Relaxed point defects in In2WO6 (P212121)

Each is one defect in a periodic cell, named by the atoms that it adds and removes. Nearby atoms may have rearranged, and its site needn't be the most stable one. Unless it was free, the lattice is the bulk crystal's, which may come from another functional.

One O vacancy (In32O95W16, charge +1, atomic moments summing to 0.8 μB), loosely relaxed in r2SCAN:
143
Lattice="9.6609 0 0 4.8304 -8.9219 0 0 0 -20.5361" pbc="T T T"
O 10.947 -4.722 -20.254
O 6.117 -4.613 -20.258
O 5.907 -7.607 -20.151
O 10.704 -7.709 -20.134
O 1.1 -1.432 -20.029
In 9.679 -3.324 -19.257
W 9.685 -0.077 -19.296
W 9.443 -8.797 -19.189
In 7.15 -6.246 -19.165
In 4.729 -3.469 -19.169
In 12.021 -6.416 -19.146
O 3.893 -1.521 -18.688
O 8.593 -1.491 -18.63
O 13.432 -7.71 -18.305
O 8.525 -7.547 -18.172
O 3.464 -4.772 -18.214
O 8.33 -4.636 -18.236
O 5.929 -8.798 -17.724
O 10.654 -8.68 -17.623
O 6.181 -3.061 -17.615
O 11.036 -3.102 -17.575
O 6.123 -5.805 -17.375
O 10.946 -5.835 -17.375
In 2.432 -1.323 -16.984
In 7.202 -1.207 -17.044
W 12.051 -4.475 -16.619
W 7.271 -4.378 -16.647
In 4.819 -7.249 -16.419
In 9.648 -7.244 -16.282
O 3.517 -2.982 -16.101
O 8.325 -2.914 -16.082
O 8.289 -8.856 -15.695
O 13.139 -8.807 -15.7
O 3.495 -5.701 -15.68
O 8.321 -5.651 -15.693
O 10.968 -4.369 -15.074
O 6.148 -4.326 -15.106
O 1.291 -1.239 -15.081
O 6.144 -1.216 -15.085
O 6.131 -7.407 -14.741
O 10.984 -7.391 -14.66
In 4.809 -2.759 -14.391
In 9.643 -2.776 -14.372
W 7.181 -8.878 -14.117
W 12.057 -8.888 -14.115
In 7.199 -5.718 -13.774
In 12.068 -5.737 -13.724
O 3.486 -1.366 -13.401
O 8.332 -1.369 -13.391
O 8.284 -7.545 -13.255
O 13.143 -7.56 -13.222
O 3.741 -4.273 -13.097
O 8.565 -4.286 -13.098
O 1.288 -0.189 -12.553
O 6.133 -0.196 -12.552
O 5.879 -3.205 -12.506
O 10.705 -3.211 -12.499
O 5.84 -5.952 -12.187
O 10.672 -5.953 -12.168
In 2.413 -1.891 -11.637
In 7.236 -1.88 -11.628
In 4.805 -7.764 -11.509
In 9.636 -7.771 -11.546
W 4.816 -4.495 -11.506
W 9.63 -4.504 -11.501
O 3.721 -5.864 -10.785
O 8.543 -5.87 -10.783
O 3.742 -3.149 -10.643
O 8.562 -3.147 -10.646
O 3.519 -0.207 -10.56
O 8.35 -0.218 -10.541
O 5.942 -4.25 -9.989
O 10.763 -4.242 -9.989
O 1.341 -1.318 -9.883
O 6.164 -1.324 -9.872
O 6.141 -7.504 -9.758
O 10.963 -7.513 -9.766
W 7.226 -8.866 -9.039
W 12.038 -8.866 -9.03
In 7.238 -5.609 -9.011
In 12.073 -5.595 -9.021
In 4.836 -2.585 -8.892
In 9.649 -2.56 -8.905
O 8.275 -7.421 -8.36
O 13.093 -7.411 -8.372
O 3.731 -4.264 -7.959
O 8.56 -4.268 -7.982
O 3.495 -1.234 -8.047
O 8.313 -1.228 -8.025
O 1.344 -0.167 -7.446
O 6.168 -0.169 -7.433
O 5.903 -5.822 -7.296
O 10.73 -5.834 -7.316
O 10.762 -3.09 -7.154
O 5.931 -3.081 -7.119
In 4.812 -7.637 -6.811
In 9.646 -7.644 -6.777
W 4.822 -4.495 -6.398
W 9.653 -4.504 -6.436
In 2.463 -1.707 -6.2
In 7.283 -1.674 -6.144
O 3.762 -5.976 -5.798
O 8.581 -5.966 -5.812
O 8.599 -3.238 -5.454
O 3.767 -0.106 -5.456
O 8.636 -0.082 -5.459
O 3.756 -3.238 -5.421
O 5.996 -7.656 -4.865
O 10.781 -4.586 -4.86
O 10.766 -7.699 -4.844
O 5.933 -4.546 -4.82
O 1.191 -1.491 -4.506
O 5.962 -1.505 -4.459
In 12.095 -6.169 -4.129
In 7.282 -6.088 -4.127
W 0.145 -0.008 -3.947
W 4.851 -0.049 -3.904
In 9.781 -3.212 -3.57
In 4.88 -3.201 -3.486
O 13.445 -7.589 -3.153
O 8.585 -7.542 -3.154
O 8.72 -1.422 -3.108
O 3.798 -1.38 -2.991
O 3.517 -4.656 -2.806
O 8.342 -4.572 -2.818
O 5.968 -8.731 -2.314
O 10.794 -8.72 -2.318
O 6.193 -5.654 -2.232
O 11.024 -5.738 -2.238
O 11.08 -3.001 -1.918
O 6.239 -2.874 -1.856
In 7.431 -1.084 -1.556
In 9.663 -7.078 -1.377
In 4.851 -7.045 -1.39
In 2.42 -1.199 -1.297
W 2.445 -4.465 -1.221
W 7.3 -4.379 -1.242
O 3.53 -3.105 -0.465
O 8.358 -3.017 -0.495
O 8.615 -8.844 -0.378
O 3.485 -5.836 -0.363
O 8.309 -5.781 -0.387
O 13.386 -8.753 -0.313

One W vacancy (In32O96W15, charge -6), loosely relaxed in r2SCAN:
143
Lattice="9.6609 0 0 4.8304 -8.9219 0 0 0 -20.5361" pbc="T T T"
O 10.638 -7.71 -20.358
O 6.153 -4.706 -20.223
O 11.047 -4.612 -20.188
O 5.858 -7.631 -20.122
O 1.034 -1.476 -19.852
O 5.911 -1.432 -19.885
W 4.711 -0.009 -19.423
In 11.966 -6.426 -19.289
In 4.905 -3.307 -19.291
In 9.629 -3.338 -19.321
W 9.659 -0.114 -19.314
In 7.176 -6.297 -19.194
O 3.878 -1.523 -18.479
O 8.576 -1.525 -18.524
O 8.552 -7.65 -18.358
O 13.355 -7.68 -18.306
O 8.377 -4.666 -18.191
O 3.57 -4.64 -18.199
O 5.87 -8.758 -17.659
O 10.697 -8.659 -17.728
O 6.193 -3.111 -17.501
O 10.998 -3.116 -17.524
O 6.175 -5.839 -17.357
O 10.998 -5.841 -17.446
In 7.156 -1.202 -17.06
In 2.417 -1.285 -17.047
W 2.459 -4.439 -16.734
W 7.299 -4.403 -16.655
In 4.786 -7.254 -16.478
In 9.66 -7.269 -16.456
O 3.488 -2.973 -16.021
O 8.34 -2.959 -16.023
O 8.299 -8.821 -15.707
O 13.144 -8.841 -15.684
O 3.496 -5.725 -15.703
O 8.37 -5.721 -15.694
O 6.187 -4.378 -15.066
O 10.994 -4.394 -15.097
O 1.304 -1.253 -15.091
O 6.142 -1.238 -15.097
O 6.127 -7.427 -14.766
O 10.973 -7.436 -14.743
In 4.838 -2.781 -14.389
In 9.687 -2.83 -14.376
W 7.176 -8.88 -14.154
W 12.064 -8.878 -14.114
In 7.276 -5.732 -13.789
In 12.062 -5.718 -13.799
O 3.488 -1.361 -13.41
O 8.331 -1.385 -13.4
O 8.287 -7.554 -13.245
O 13.122 -7.56 -13.214
O 3.803 -4.298 -13.132
O 8.601 -4.274 -13.071
O 1.275 -0.17 -12.589
O 6.115 -0.197 -12.566
O 5.932 -3.165 -12.507
O 10.764 -3.185 -12.491
O 5.864 -5.969 -12.249
O 10.68 -5.934 -12.223
In 2.445 -1.81 -11.599
In 7.275 -1.835 -11.576
In 9.633 -7.747 -11.54
W 4.887 -4.508 -11.531
W 9.695 -4.46 -11.454
In 4.839 -7.798 -11.418
O 3.779 -5.861 -10.808
O 8.602 -5.83 -10.762
O 3.789 -3.152 -10.704
O 8.649 -3.102 -10.611
O 3.553 -0.196 -10.552
O 8.291 -0.202 -10.546
O 6.044 -4.262 -10.073
O 10.858 -4.255 -10.002
O 1.364 -1.288 -9.902
O 6.217 -7.474 -9.825
O 11 -7.451 -9.842
O 6.116 -1.314 -9.836
W 11.926 -8.82 -8.956
In 7.287 -5.599 -8.954
In 12.19 -5.589 -9.009
W 7.324 -8.816 -8.901
In 4.772 -2.614 -8.884
In 9.758 -2.467 -8.792
O 13.126 -7.453 -8.399
O 8.301 -7.413 -8.356
O 3.891 -4.341 -8.089
O 8.692 -4.251 -7.979
O 3.482 -1.244 -7.988
O 8.239 -1.228 -8.043
O 1.21 -0.14 -7.557
O 10.899 -8.889 -7.453
O 5.983 -5.897 -7.299
O 10.916 -5.722 -7.298
O 6.066 -3.177 -7.28
O 10.791 -2.944 -7.039
In 4.797 -7.612 -6.76
W 9.788 -4.622 -6.411
W 4.979 -4.46 -6.333
In 7.416 -1.842 -6.183
O 3.782 -5.902 -5.879
In 2.416 -1.613 -5.835
O 8.721 -5.921 -5.72
O 3.834 -3.234 -5.653
O 7.914 -8.583 -5.554
In 9.903 -8.473 -5.611
O 13.196 -8.872 -5.467
O 8.628 -3.277 -5.412
O 5.847 -1.423 -4.962
O 6.036 -4.595 -4.849
O 10.88 -4.357 -4.845
O 5.591 -7.562 -4.724
O 0.764 -1.381 -4.501
O 10.854 -7.265 -4.338
In 7.313 -6.469 -4.247
In 12.284 -5.803 -4.115
W 14.185 -8.913 -3.833
O 3.173 -1.782 -3.622
In 9.662 -3.15 -3.522
In 5.007 -2.628 -3.469
O 8.385 -1.389 -2.974
O 13.141 -7.552 -2.945
O 8.417 -4.692 -2.87
O 8.344 -7.518 -2.815
O 3.632 -4.437 -2.78
O 5.73 -8.711 -2.322
In 10.329 -7.469 -2.257
O 6.217 -5.824 -2.236
O 11.138 -5.623 -2.185
In 2.898 -0.454 -2.152
O 5.478 -0.588 -2.122
O 6.266 -3.155 -1.935
O 10.972 -2.964 -1.875
In 4.772 -7.014 -1.324
W 7.378 -4.644 -1.341
W 2.473 -4.216 -1.244
In 7.166 -1.36 -1.13
O 3.628 -3.063 -0.452
O 8.329 -3.116 -0.487
O 3.47 -5.789 -0.356
O 8.367 -5.82 -0.358
O 13.32 -8.823 -0.238
O 3.471 -0.059 -0.177

One W vacancy (In32O96W15, charge -5, atomic moments summing to 0.9 μB), loosely relaxed in r2SCAN:
143
Lattice="9.6609 0 0 4.8304 -8.9219 0 0 0 -20.5361" pbc="T T T"
O 10.631 -7.585 -20.286
O 6.186 -4.645 -20.2
O 11.07 -4.497 -20.206
O 5.846 -7.564 -20.118
O 1.032 -1.423 -19.863
O 5.922 -1.367 -19.917
W 9.59 -8.893 -19.399
In 12.024 -6.339 -19.282
In 4.901 -3.259 -19.266
In 9.631 -3.274 -19.287
W 9.653 -0.065 -19.328
In 7.24 -6.302 -19.218
O 3.883 -1.494 -18.487
O 8.567 -1.478 -18.546
O 8.555 -7.636 -18.303
O 13.354 -7.649 -18.302
O 3.561 -4.616 -18.214
O 8.38 -4.643 -18.213
O 5.866 -8.731 -17.673
O 10.705 -8.658 -17.707
O 6.197 -3.089 -17.51
O 11.001 -3.081 -17.52
O 6.183 -5.819 -17.387
O 11 -5.809 -17.448
In 2.426 -1.244 -17.06
In 7.173 -1.199 -17.048
W 2.454 -4.41 -16.721
W 7.291 -4.407 -16.668
In 4.791 -7.236 -16.482
In 9.669 -7.252 -16.445
O 3.495 -2.956 -16.027
O 8.337 -2.942 -16.044
O 8.303 -8.818 -15.691
O 13.146 -8.83 -15.675
O 3.502 -5.707 -15.709
O 8.366 -5.702 -15.699
O 6.182 -4.367 -15.079
O 10.994 -4.384 -15.101
O 1.299 -1.246 -15.101
O 6.14 -1.233 -15.091
O 6.121 -7.423 -14.77
O 10.972 -7.431 -14.737
In 4.838 -2.773 -14.386
In 9.67 -2.821 -14.394
W 7.173 -8.888 -14.149
W 12.067 -8.883 -14.111
In 7.241 -5.746 -13.802
In 12.058 -5.733 -13.811
O 3.473 -1.372 -13.402
O 8.324 -1.391 -13.393
O 8.276 -7.557 -13.242
O 13.117 -7.568 -13.201
O 3.789 -4.309 -13.139
O 8.586 -4.297 -13.097
O 1.264 -0.177 -12.587
O 6.105 -0.206 -12.565
O 5.912 -3.182 -12.5
O 10.731 -3.198 -12.503
O 5.849 -5.989 -12.234
O 10.677 -5.955 -12.227
In 2.412 -1.835 -11.597
In 7.25 -1.841 -11.571
In 9.623 -7.772 -11.543
W 4.856 -4.536 -11.542
W 9.667 -4.497 -11.495
In 4.812 -7.835 -11.399
O 3.749 -5.884 -10.805
O 8.577 -5.869 -10.787
O 3.757 -3.179 -10.707
O 8.601 -3.153 -10.633
O 3.537 -0.223 -10.556
O 8.257 -0.224 -10.527
O 6.003 -4.283 -10.061
O 10.819 -4.282 -10.021
O 1.317 -1.295 -9.906
O 6.183 -7.51 -9.794
O 10.96 -7.487 -9.81
O 6.101 -1.326 -9.82
In 7.263 -5.652 -8.994
In 12.131 -5.63 -9.026
W 7.32 -8.86 -8.916
W 11.894 -8.847 -8.916
In 4.78 -2.661 -8.91
In 9.707 -2.549 -8.857
O 8.29 -7.462 -8.361
O 13.108 -7.481 -8.391
O 3.844 -4.379 -8.085
O 8.254 -1.261 -8.053
O 8.638 -4.338 -7.971
O 3.455 -1.325 -8.034
O 1.282 -0.188 -7.479
O 6.081 -0.023 -7.379
O 5.957 -5.932 -7.316
O 10.88 -5.812 -7.301
O 6.037 -3.201 -7.276
O 10.729 -3.074 -7.141
In 4.789 -7.681 -6.76
W 9.719 -4.757 -6.41
W 4.938 -4.526 -6.412
In 7.49 -1.915 -6.206
In 2.319 -1.821 -6.04
O 3.789 -5.962 -5.869
O 8.639 -6.034 -5.713
O 3.805 -3.303 -5.648
O 13.237 -8.913 -5.454
In 10.112 -8.642 -5.371
O 8.643 -3.368 -5.409
O 3.286 -0.103 -5.399
O 5.98 -4.571 -4.855
O 10.862 -4.414 -4.889
O 5.76 -7.628 -4.793
O 6.027 -1.572 -4.844
O 0.835 -1.437 -4.539
O 10.786 -7.217 -4.198
In 7.227 -6.223 -4.112
In 12.281 -5.834 -4.099
W 14.33 -8.921 -3.842
O 3.309 -1.672 -3.692
In 5.002 -2.886 -3.594
In 9.69 -3.171 -3.529
O 13.295 -7.489 -3.046
O 8.47 -1.353 -2.973
O 8.252 -7.471 -2.852
O 8.379 -4.634 -2.846
O 3.624 -4.397 -2.819
O 5.816 -8.715 -2.328
O 6.171 -5.691 -2.196
O 11.129 -5.487 -2.194
In 10.123 -7.214 -2.069
In 3.026 -0.439 -2.114
O 5.433 -0.341 -2.065
O 6.261 -3.04 -1.941
O 11.065 -2.839 -1.93
In 4.789 -6.989 -1.342
W 7.357 -4.509 -1.26
W 2.492 -4.125 -1.231
In 7.132 -1.209 -1.244
O 3.69 -2.99 -0.48
O 8.334 -3.035 -0.49
O 8.391 -5.783 -0.408
O 3.478 -5.725 -0.397
O 13.325 -8.753 -0.269
O 8.31 -8.873 -0.127

One In vacancy (In31O96W16, charge -3), loosely relaxed in r2SCAN:
143
Lattice="9.6609 0 0 4.8304 -8.9219 0 0 0 -20.5361" pbc="T T T"
O 11.052 -4.689 -20.278
O 10.71 -7.584 -20.16
O 6.134 -4.644 -20.24
O 5.892 -7.606 -20.112
O 1.104 -1.394 -20.021
O 5.926 -1.384 -20.016
In 9.692 -3.367 -19.438
In 4.829 -3.289 -19.29
W 9.66 -0.061 -19.29
W 4.848 -0.02 -19.324
In 7.281 -6.307 -19.24
In 12.075 -6.291 -19.239
O 3.812 -1.481 -18.591
O 8.649 -1.524 -18.612
O 8.581 -7.66 -18.29
O 13.39 -7.664 -18.313
O 3.557 -4.656 -18.21
O 8.389 -4.621 -18.222
O 5.869 -8.767 -17.672
O 10.734 -8.75 -17.695
O 6.191 -3.089 -17.562
O 11.019 -3.107 -17.597
O 6.191 -5.842 -17.421
O 10.999 -5.845 -17.405
In 2.428 -1.271 -17.036
In 7.269 -1.266 -17.037
W 2.418 -4.418 -16.704
W 7.287 -4.421 -16.704
In 9.645 -7.254 -16.433
In 4.803 -7.218 -16.448
O 3.493 -2.949 -16.06
O 8.333 -2.947 -16.045
O 8.31 -8.829 -15.696
O 13.143 -8.818 -15.699
O 3.503 -5.69 -15.702
O 8.348 -5.691 -15.705
O 6.159 -4.374 -15.12
O 10.985 -4.367 -15.109
O 1.301 -1.246 -15.095
O 6.138 -1.239 -15.099
O 6.128 -7.425 -14.761
O 10.957 -7.425 -14.743
In 4.824 -2.804 -14.401
In 9.654 -2.805 -14.373
W 7.191 -8.888 -14.139
W 12.034 -8.891 -14.135
In 7.209 -5.725 -13.801
In 12.047 -5.73 -13.798
O 3.485 -1.375 -13.412
O 8.312 -1.379 -13.404
O 8.269 -7.553 -13.237
O 13.105 -7.56 -13.228
O 3.746 -4.299 -13.105
O 8.575 -4.308 -13.086
O 1.279 -0.193 -12.572
O 6.109 -0.197 -12.571
O 5.892 -3.214 -12.529
O 10.721 -3.216 -12.501
O 5.829 -5.973 -12.225
O 10.664 -5.963 -12.215
In 2.413 -1.877 -11.629
In 7.22 -1.881 -11.62
In 4.805 -7.777 -11.503
In 9.636 -7.765 -11.535
W 4.818 -4.512 -11.504
W 9.64 -4.519 -11.478
O 3.736 -5.866 -10.767
O 8.554 -5.858 -10.74
O 3.767 -3.14 -10.67
O 8.598 -3.124 -10.669
O 3.51 -0.194 -10.569
O 8.319 -0.216 -10.564
O 5.989 -4.261 -10.045
O 10.796 -4.272 -10.001
O 6.128 -1.351 -9.867
O 1.337 -1.317 -9.887
O 6.159 -7.511 -9.771
O 10.968 -7.507 -9.787
W 7.246 -8.862 -9.004
W 12.008 -8.869 -9.018
In 7.205 -5.604 -8.902
In 12.133 -5.566 -8.917
In 9.665 -2.56 -8.89
In 4.831 -2.659 -8.835
O 13.082 -7.454 -8.35
O 8.3 -7.447 -8.316
O 3.465 -1.252 -8.057
O 8.282 -1.252 -8.055
O 3.776 -4.273 -7.971
O 8.584 -4.246 -8
O 6.13 -0.169 -7.461
O 1.314 -0.15 -7.452
O 5.875 -5.83 -7.308
O 10.713 -5.833 -7.299
O 5.953 -3.087 -7.089
O 10.761 -3.066 -7.147
In 4.829 -7.56 -6.757
In 9.652 -7.65 -6.64
W 9.648 -4.492 -6.395
W 4.833 -4.415 -6.162
In 2.416 -1.66 -6.139
In 7.279 -1.674 -6.147
O 3.722 -5.946 -5.776
O 8.546 -5.926 -5.832
O 3.715 -3.191 -5.474
O 8.598 -3.211 -5.452
O 8.611 -0.079 -5.475
O 3.738 -0.124 -5.421
O 5.943 -7.709 -4.814
O 10.733 -7.69 -4.818
O 5.997 -4.668 -4.838
O 10.752 -4.547 -4.847
O 1.093 -1.523 -4.47
O 5.998 -1.462 -4.503
In 7.309 -6.196 -4.088
In 12.029 -6.205 -4.131
W 0.03 -0.047 -3.89
W 4.858 -0.255 -3.812
In 9.695 -3.202 -3.483
O 13.405 -7.581 -3.134
O 8.599 -7.542 -3.148
O 8.591 -1.381 -3.014
O 3.531 -4.666 -2.858
O 3.721 -1.321 -2.929
O 8.321 -4.613 -2.841
O 5.915 -8.775 -2.281
O 10.759 -8.737 -2.263
O 6.246 -5.803 -2.187
O 11.046 -5.707 -2.244
O 6.207 -2.958 -1.897
O 11.077 -2.975 -1.924
In 4.841 -7.092 -1.379
In 9.624 -6.972 -1.43
W 2.593 -4.399 -1.379
W 7.153 -4.349 -1.324
In 2.424 -1.175 -1.256
In 7.258 -1.166 -1.301
O 3.537 -3.015 -0.475
O 8.344 -3.01 -0.532
O 3.574 -5.773 -0.406
O 8.375 -5.689 -0.363
O 13.361 -8.725 -0.263
O 8.509 -8.7 -0.248

One interstitial O atom (In32O97W16, charge -2), loosely relaxed in r2SCAN:
145
Lattice="9.6609 0 0 4.8304 -8.9219 0 0 0 -20.5361" pbc="T T T"
O 11.245 -8.213 -20.486
O 6.131 -4.675 -20.292
O 10.957 -4.621 -20.255
O 6.031 -7.56 -20.055
O 5.913 -1.552 -19.961
O 1.204 -1.401 -19.928
O 9.698 -6.912 -19.451
W 4.903 -8.919 -19.28
In 4.86 -3.336 -19.286
W 4.915 -0.021 -19.314
In 11.857 -6.465 -19.228
In 7.57 -6.442 -19.157
In 9.715 -3.24 -19.249
O 8.613 -1.459 -18.68
O 3.912 -1.551 -18.636
O 13.418 -7.624 -18.386
O 3.507 -4.678 -18.271
O 8.385 -4.612 -18.264
O 8.317 -8.145 -18.007
O 10.819 -8.703 -17.716
O 5.786 -8.801 -17.588
O 6.195 -3.109 -17.521
O 11.07 -3.031 -17.547
O 6.246 -5.862 -17.449
O 11.028 -5.836 -17.322
In 7.297 -1.283 -17.05
In 2.569 -1.135 -17.089
W 2.47 -4.381 -16.731
W 7.269 -4.44 -16.696
In 4.806 -7.195 -16.454
In 9.643 -7.279 -16.437
O 8.372 -2.954 -16.093
O 3.546 -2.915 -16.085
O 13.144 -8.794 -15.717
O 8.37 -5.699 -15.714
O 3.566 -5.642 -15.699
O 8.44 -8.877 -15.535
O 6.187 -4.368 -15.105
O 11.034 -4.33 -15.104
O 1.346 -1.234 -15.092
O 6.17 -1.244 -15.101
O 6.162 -7.433 -14.769
O 10.966 -7.422 -14.739
In 4.82 -2.776 -14.397
In 9.675 -2.795 -14.419
W 12.047 -8.878 -14.157
W 7.2 -8.907 -14.129
In 7.232 -5.752 -13.802
In 12.05 -5.72 -13.828
O 8.344 -1.363 -13.419
O 3.492 -1.388 -13.346
O 8.257 -7.538 -13.179
O 13.121 -7.537 -13.245
O 3.733 -4.282 -13.089
O 8.56 -4.287 -13.098
O 6.136 -0.18 -12.569
O 5.872 -3.191 -12.507
O 10.694 -3.195 -12.504
O 1.29 -0.193 -12.534
O 5.836 -5.937 -12.208
O 10.674 -5.936 -12.209
In 7.242 -1.86 -11.654
In 2.387 -1.874 -11.615
In 4.807 -7.754 -11.547
In 9.634 -7.766 -11.546
W 4.802 -4.496 -11.515
W 9.63 -4.502 -11.519
O 3.724 -5.856 -10.764
O 8.55 -5.847 -10.758
O 3.731 -3.135 -10.651
O 8.565 -3.122 -10.664
O 3.518 -0.194 -10.519
O 8.343 -0.184 -10.547
O 5.935 -4.225 -10.001
O 10.762 -4.227 -9.998
O 1.312 -1.302 -9.864
O 6.158 -1.302 -9.89
O 6.131 -7.487 -9.776
O 10.962 -7.485 -9.78
W 7.199 -8.844 -9.019
W 12.037 -8.844 -9.032
In 7.21 -5.578 -8.991
In 12.05 -5.579 -8.999
In 9.627 -2.564 -8.898
In 4.801 -2.544 -8.905
O 8.241 -7.394 -8.336
O 13.073 -7.402 -8.331
O 3.695 -4.23 -7.99
O 8.525 -4.232 -7.977
O 3.442 -1.219 -8.024
O 8.283 -1.211 -8.028
O 6.122 -0.139 -7.466
O 1.296 -0.126 -7.441
O 5.839 -5.798 -7.314
O 10.681 -5.784 -7.308
O 5.888 -3.046 -7.151
O 10.723 -3.046 -7.131
In 9.617 -7.603 -6.751
In 4.786 -7.603 -6.719
W 9.602 -4.456 -6.384
W 4.767 -4.449 -6.396
In 2.379 -1.628 -6.13
In 7.212 -1.62 -6.141
O 3.693 -5.917 -5.791
O 8.52 -5.906 -5.795
O 3.704 -3.191 -5.451
O 8.549 -3.163 -5.458
O 3.699 -0.036 -5.464
O 8.559 -0.047 -5.406
O 10.727 -7.658 -4.883
O 5.907 -4.504 -4.881
O 5.907 -7.641 -4.821
O 10.708 -4.522 -4.831
O 1.069 -1.462 -4.451
O 5.862 -1.492 -4.523
In 7.216 -6.099 -4.084
In 12.02 -6.137 -4.111
W 4.793 -0.007 -3.865
W 4.819 -8.895 -3.809
In 4.879 -3.183 -3.488
In 9.664 -3.122 -3.501
O 8.586 -7.507 -3.125
O 13.42 -7.482 -3.096
O 3.746 -1.348 -2.991
O 3.421 -4.571 -2.88
O 8.254 -4.519 -2.891
O 8.6 -1.287 -2.913
O 10.8 -8.706 -2.431
O 5.995 -8.659 -2.303
O 6.053 -5.551 -2.332
O 10.974 -5.711 -2.224
O 6.218 -2.854 -1.911
O 11.011 -2.945 -1.891
In 4.95 -6.959 -1.297
In 2.398 -1.159 -1.251
In 9.752 -7.103 -1.25
W 2.433 -4.414 -1.241
W 7.257 -4.328 -1.233
In 7.199 -1.012 -1.131
O 8.172 -5.851 -0.632
O 3.533 -3.079 -0.558
O 8.366 -3.048 -0.487
O 13.662 -8.759 -0.376
O 3.431 -5.815 -0.399
O 8.591 -8.79 -0.307

One interstitial O atom (In32O97W16, charge -1, atomic moments summing to 0.9 μB), loosely relaxed in r2SCAN:
145
Lattice="9.6609 0 0 4.8304 -8.9219 0 0 0 -20.5361" pbc="T T T"
O 11.183 -8.026 -20.449
O 6.143 -4.673 -20.276
O 10.948 -4.652 -20.258
O 5.979 -7.576 -20.092
O 5.929 -1.473 -20.007
O 1.173 -1.404 -19.961
O 9.727 -6.96 -19.355
In 4.861 -3.323 -19.28
In 9.707 -3.263 -19.252
W 0.052 -0.019 -19.286
W 4.905 -0.011 -19.301
In 7.436 -6.38 -19.179
In 11.953 -6.384 -19.185
O 8.617 -1.474 -18.66
O 3.901 -1.514 -18.62
O 13.426 -7.638 -18.359
O 3.515 -4.665 -18.26
O 8.388 -4.638 -18.26
O 8.315 -8.009 -18.057
O 10.79 -8.722 -17.702
O 5.818 -8.797 -17.623
O 6.21 -3.099 -17.551
O 11.07 -3.043 -17.551
O 6.216 -5.842 -17.434
O 11.036 -5.833 -17.311
In 2.532 -1.172 -17.063
In 7.295 -1.276 -17.032
W 2.473 -4.38 -16.691
W 7.272 -4.431 -16.684
In 9.649 -7.262 -16.413
In 4.813 -7.205 -16.443
O 8.374 -2.953 -16.09
O 3.556 -2.914 -16.081
O 13.15 -8.795 -15.711
O 8.362 -5.69 -15.712
O 3.569 -5.639 -15.69
O 8.408 -8.863 -15.589
O 6.185 -4.354 -15.108
O 11.034 -4.322 -15.096
O 1.344 -1.229 -15.095
O 6.172 -1.234 -15.097
O 6.161 -7.421 -14.765
O 10.975 -7.409 -14.733
In 4.83 -2.763 -14.387
In 9.673 -2.781 -14.406
W 7.203 -8.891 -14.124
W 12.052 -8.869 -14.145
In 7.228 -5.739 -13.793
In 12.056 -5.715 -13.807
O 3.497 -1.373 -13.361
O 8.346 -1.356 -13.413
O 8.273 -7.535 -13.204
O 13.129 -7.534 -13.241
O 3.739 -4.272 -13.091
O 8.567 -4.283 -13.102
O 6.138 -0.175 -12.568
O 5.88 -3.191 -12.504
O 10.699 -3.192 -12.502
O 1.292 -0.182 -12.546
O 5.838 -5.936 -12.204
O 10.676 -5.936 -12.203
In 2.396 -1.872 -11.623
In 7.245 -1.859 -11.649
In 4.809 -7.751 -11.537
In 9.634 -7.762 -11.544
W 4.804 -4.491 -11.512
W 9.631 -4.499 -11.517
O 3.723 -5.853 -10.769
O 8.549 -5.849 -10.767
O 3.737 -3.131 -10.651
O 8.567 -3.126 -10.662
O 3.513 -0.191 -10.531
O 8.342 -0.184 -10.547
O 5.936 -4.229 -9.996
O 10.762 -4.229 -9.997
O 1.313 -1.302 -9.874
O 6.158 -1.304 -9.89
O 6.129 -7.489 -9.77
O 10.96 -7.488 -9.775
W 7.2 -8.85 -9.023
W 12.036 -8.849 -9.033
In 7.214 -5.587 -8.997
In 12.05 -5.584 -9.004
In 4.81 -2.55 -8.901
In 9.632 -2.565 -8.898
O 8.244 -7.401 -8.342
O 13.073 -7.404 -8.336
O 3.699 -4.238 -7.985
O 8.528 -4.242 -7.975
O 3.446 -1.225 -8.031
O 8.286 -1.217 -8.031
O 6.127 -0.148 -7.46
O 1.301 -0.136 -7.441
O 5.847 -5.809 -7.309
O 10.689 -5.795 -7.306
O 5.894 -3.056 -7.145
O 10.725 -3.057 -7.133
In 9.621 -7.612 -6.761
In 4.782 -7.619 -6.734
W 4.775 -4.467 -6.406
W 9.607 -4.469 -6.393
In 2.386 -1.649 -6.143
In 7.223 -1.639 -6.148
O 3.702 -5.931 -5.79
O 8.528 -5.924 -5.799
O 8.554 -3.182 -5.451
O 3.704 -0.053 -5.462
O 3.711 -3.202 -5.448
O 8.56 -0.062 -5.413
O 10.728 -7.67 -4.872
O 5.908 -4.518 -4.872
O 5.906 -7.654 -4.825
O 10.715 -4.534 -4.834
O 1.082 -1.47 -4.457
O 5.879 -1.494 -4.511
In 7.216 -6.107 -4.101
In 12.028 -6.142 -4.117
W 4.803 -0.021 -3.887
W 4.832 -8.913 -3.832
In 4.868 -3.187 -3.509
In 9.678 -3.139 -3.511
O 8.572 -7.521 -3.143
O 13.412 -7.503 -3.107
O 3.753 -1.354 -2.988
O 3.437 -4.583 -2.864
O 8.273 -4.543 -2.874
O 8.6 -1.316 -2.937
O 10.781 -8.715 -2.397
O 5.973 -8.683 -2.299
O 6.081 -5.587 -2.311
O 10.984 -5.708 -2.233
O 6.204 -2.888 -1.914
O 11.023 -2.949 -1.895
In 9.708 -7.087 -1.322
In 4.909 -6.985 -1.325
W 7.257 -4.345 -1.25
In 2.412 -1.147 -1.253
W 2.432 -4.412 -1.246
In 7.216 -1.05 -1.208
O 8.209 -5.84 -0.571
O 3.519 -3.069 -0.525
O 8.355 -3.052 -0.497
O 13.564 -8.761 -0.353
O 3.455 -5.794 -0.397
O 8.592 -8.758 -0.297
